Relaxed surfaces of TmAl2Ge2 (P-3m1)

Miller indices refer to the conventional cell with roughly a = 4.2 Å, c = 6.6 Å. A slab's termination, or an adsorbate's site, needn't be the most stable one. Unless it was free, the lattice is the bulk crystal's, which may come from another functional.

A (01-12) slab (8 Al, 8 Ge and 4 Tm atoms), relaxed in r2SCAN:
20
Lattice="4.2243 0 0 0 9.8043 0 0 0 23.468" pbc="T T F"
Ge 2.112 2.31 7.602
Al 0 3.773 7.777
Al 0 6.441 8.01
Tm 0 0.425 8.132
Ge 2.112 7.953 8.244
Ge 0 4.837 10.191
Al 2.112 6.262 10.261
Tm 2.112 2.846 10.435
Al 2.112 9.172 10.535
Ge 0 0.737 10.958
Ge 2.112 7.454 12.51
Al 0 8.822 12.933
Tm 0 5.344 13.033
Al 0 1.928 13.208
Ge 2.112 3.353 13.277
Ge 0 0.238 15.224
Tm 2.112 7.765 15.336
Al 2.112 1.75 15.458
Al 2.112 4.417 15.691
Ge 0 5.881 15.866

A (01-12) slab with H added as an adsorbate (16 Al, 16 Ge, 1 H and 8 Tm atoms), relaxed in r2SCAN with the first 20 atoms held:
41
Lattice="8.4485 0 0 0 9.8043 0 0 0 23.468" pbc="T T F"
Ge 2.112 2.31 6.352
Ge 6.336 2.31 6.352
Al 0 3.773 6.527
Al 4.224 3.773 6.527
Al 0 6.441 6.76
Al 4.224 6.441 6.76
Tm 0 0.425 6.882
Tm 4.224 0.425 6.882
Ge 2.112 7.953 6.994
Ge 6.336 7.953 6.994
Ge 0 4.837 8.941
Ge 4.224 4.837 8.941
Al 2.112 6.262 9.011
Al 6.336 6.262 9.011
Tm 2.112 2.846 9.185
Tm 6.336 2.846 9.185
Al 2.112 9.172 9.285
Al 6.336 9.172 9.285
Ge 0 0.737 9.708
Ge 4.224 0.737 9.708
Ge 2.112 7.447 11.265
Ge 6.336 7.46 11.267
Al 0.01 8.822 11.661
Al 4.214 8.821 11.661
Tm 4.244 5.342 11.778
Tm 8.428 5.341 11.778
Al 4.266 1.924 11.941
Al 8.407 1.925 11.941
Ge 6.336 3.356 12.032
Ge 2.112 3.28 12.064
Ge 4.259 0.22 13.969
Ge 8.412 0.222 13.969
Al 2.112 1.587 13.994
Tm 6.336 7.744 14.074
Tm 2.111 7.79 14.076
Al 6.335 1.779 14.217
Al 2.111 4.524 14.318
Al 6.336 4.42 14.443
Ge 0.003 5.888 14.635
Ge 4.22 5.887 14.635
H 2.111 2.919 15.164

A (01-12) slab with N added as an adsorbate (16 Al, 16 Ge, 1 N and 8 Tm atoms), relaxed in r2SCAN with the first 20 atoms held:
41
Lattice="8.4485 0 0 0 9.8043 0 0 0 23.468" pbc="T T F"
Ge 2.112 2.31 6.352
Ge 6.336 2.31 6.352
Al 0 3.773 6.527
Al 4.224 3.773 6.527
Al 0 6.441 6.76
Al 4.224 6.441 6.76
Tm 0 0.425 6.882
Tm 4.224 0.425 6.882
Ge 2.112 7.953 6.994
Ge 6.336 7.953 6.994
Ge 0 4.837 8.941
Ge 4.224 4.837 8.941
Al 2.112 6.262 9.011
Al 6.336 6.262 9.011
Tm 2.112 2.846 9.185
Tm 6.336 2.846 9.185
Al 2.112 9.172 9.285
Al 6.336 9.172 9.285
Ge 0 0.737 9.708
Ge 4.224 0.737 9.708
Ge 2.129 7.453 11.227
Ge 6.32 7.453 11.227
Al 0 8.817 11.64
Al 4.224 8.808 11.653
Tm 4.224 5.363 11.782
Al 0 1.969 11.941
Al 4.224 1.905 11.954
Ge 2.129 3.361 12.03
Ge 6.32 3.361 12.03
Tm 0 5.412 12.001
N 0 6.803 13.672
Ge 4.224 0.166 13.912
Ge 0 0.271 13.917
Al 2.162 1.641 14.141
Al 6.287 1.641 14.141
Tm 1.904 7.657 14.087
Tm 6.544 7.657 14.087
Al 2.239 4.239 14.498
Al 6.209 4.239 14.498
Ge 4.224 5.824 14.65
Ge 0 5.385 15.123

A (01-12) slab with N added as an adsorbate (16 Al, 16 Ge, 1 N and 8 Tm atoms), relaxed in r2SCAN with the first 20 atoms held:
41
Lattice="8.4485 0 0 0 9.8043 0 0 0 23.468" pbc="T T F"
Ge 2.112 2.31 6.352
Ge 6.336 2.31 6.352
Al 0 3.773 6.527
Al 4.224 3.773 6.527
Al 0 6.441 6.76
Al 4.224 6.441 6.76
Tm 0 0.425 6.882
Tm 4.224 0.425 6.882
Ge 2.112 7.953 6.994
Ge 6.336 7.953 6.994
Ge 0 4.837 8.941
Ge 4.224 4.837 8.941
Al 2.112 6.262 9.011
Al 6.336 6.262 9.011
Tm 2.112 2.846 9.185
Tm 6.336 2.846 9.185
Al 2.112 9.172 9.285
Al 6.336 9.172 9.285
Ge 0 0.737 9.708
Ge 4.224 0.737 9.708
Ge 2.094 7.455 11.239
Ge 6.338 7.458 11.278
Al 4.181 8.818 11.648
Al 8.435 8.842 11.651
Tm 4.267 5.373 11.766
Al 0.051 1.939 11.946
Al 4.244 1.936 11.919
Ge 2.177 3.34 11.964
Tm 0.021 5.38 12.03
Ge 6.369 3.34 12.053
Ge 4.118 0.27 13.929
Ge 0.002 0.219 13.952
N 1.032 5.693 13.999
Al 6.29 1.643 14.116
Tm 2.022 7.593 14.1
Tm 6.138 8.033 14.068
Al 2.064 1.789 14.203
Al 2.334 4.406 14.325
Al 6.17 4.292 14.491
Ge 4.269 5.908 14.654
Ge 7.881 5.993 14.983

A (01-12) slab (16 Al, 16 Ge and 8 Tm atoms), relaxed in r2SCAN with the first 20 atoms held:
40
Lattice="8.4485 0 0 0 9.8043 0 0 0 23.468" pbc="T T F"
Ge 2.112 2.31 6.352
Ge 6.336 2.31 6.352
Al 0 3.773 6.527
Al 4.224 3.773 6.527
Al 0 6.441 6.76
Al 4.224 6.441 6.76
Tm 0 0.425 6.882
Tm 4.224 0.425 6.882
Ge 2.112 7.953 6.994
Ge 6.336 7.953 6.994
Ge 0 4.837 8.941
Ge 4.224 4.837 8.941
Al 2.112 6.262 9.011
Al 6.336 6.262 9.011
Tm 2.112 2.846 9.185
Tm 6.336 2.846 9.185
Al 2.112 9.172 9.285
Al 6.336 9.172 9.285
Ge 0 0.737 9.708
Ge 4.224 0.737 9.708
Ge 2.114 7.453 11.258
Ge 6.335 7.453 11.258
Al 0 8.818 11.672
Al 4.224 8.819 11.672
Tm 4.224 5.347 11.781
Tm 0 5.351 11.776
Al 0 1.932 11.956
Al 4.224 1.932 11.954
Ge 2.112 3.356 12.023
Ge 6.337 3.356 12.023
Ge 0 0.234 13.964
Ge 4.224 0.235 13.963
Tm 2.108 7.759 14.083
Tm 6.34 7.759 14.083
Al 2.113 1.736 14.185
Al 6.336 1.736 14.185
Al 2.112 4.409 14.432
Al 6.336 4.409 14.432
Ge 0 5.865 14.62
Ge 4.224 5.872 14.616
